Relaxed crystal structures

LaNi5 (P6/mmm), relaxed in r2SCAN:
{"group": "P6/mmm", "cell": {"a": 4.96, "c": 3.938}, "sites": [["La", "1a", 0, 0, 0], ["Ni", "2c", "1/3", "2/3", 0], ["Ni", "3g", 0.5, 0, 0.5]]}

LaCoNi4 (P6/mmm), relaxed in r2SCAN:
{"group": "P6/mmm", "cell": {"a": 4.964, "c": 7.896}, "sites": [["La", "1a", 0, 0, 0], ["La", "1b", 0, 0, 0.5], ["Co", "2c", "1/3", "2/3", 0], ["Ni", "2d", "1/3", "2/3", 0.5], ["Ni", "6i", 0.5, 0, 0.2491]]}

SrNi5 (P6/mmm), relaxed in r2SCAN:
{"group": "P6/mmm", "cell": {"a": 5.02, "c": 3.885}, "sites": [["Sr", "1a", 0, 0, 0], ["Ni", "2c", "1/3", "2/3", 0], ["Ni", "3g", 0.5, 0, 0.5]]}

CaNi3Cu2 (P6/mmm), relaxed in r2SCAN:
{"group": "P6/mmm", "cell": {"a": 4.916, "c": 3.945}, "sites": [["Ca", "1a", 0, 0, 0], ["Cu", "2c", "1/3", "2/3", 0], ["Ni", "3g", 0.5, 0, 0.5]]}

CaNi3Pd2 (P6/mmm), relaxed in r2SCAN:
{"group": "P6/mmm", "cell": {"a": 5.008, "c": 4.212}, "sites": [["Ca", "1a", 0, 0, 0], ["Pd", "2c", "1/3", "2/3", 0], ["Ni", "3g", 0.5, 0, 0.5]]}

KNi5 (P6/mmm), relaxed in r2SCAN:
{"group": "P6/mmm", "cell": {"a": 5.058, "c": 3.832}, "sites": [["K", "1a", 0, 0, 0], ["Ni", "2c", "1/3", "2/3", 0], ["Ni", "3g", 0.5, 0, 0.5]]}

CaCoNi4 (P6/mmm), relaxed in r2SCAN:
{"group": "P6/mmm", "cell": {"a": 8.486, "c": 3.905}, "sites": [["Ca", "1a", 0, 0, 0], ["Ca", "2c", "1/3", "2/3", 0], ["Ni", "6j", 0.3349, 0, 0], ["Ni", "6m", 0.1691, 0.3382, 0.5], ["Co", "3g", 0.5, 0, 0.5]]}

LaMn2Ni3 (P6/mmm), relaxed in r2SCAN:
{"group": "P6/mmm", "cell": {"a": 9.069, "c": 3.998}, "sites": [["La", "1a", 0, 0, 0], ["La", "2d", "1/3", "2/3", 0.5], ["Ni", "6l", 0.1788, 0.3576, 0], ["Ni", "3f", 0.5, 0, 0], ["Mn", "6k", 0.3233, 0, 0.5]]}

ThNi5 (P6/mmm), relaxed in r2SCAN:
{"group": "P6/mmm", "cell": {"a": 4.903, "c": 3.954}, "sites": [["Th", "1a", 0, 0, 0], ["Ni", "2c", "1/3", "2/3", 0], ["Ni", "3g", 0.5, 0, 0.5]]}
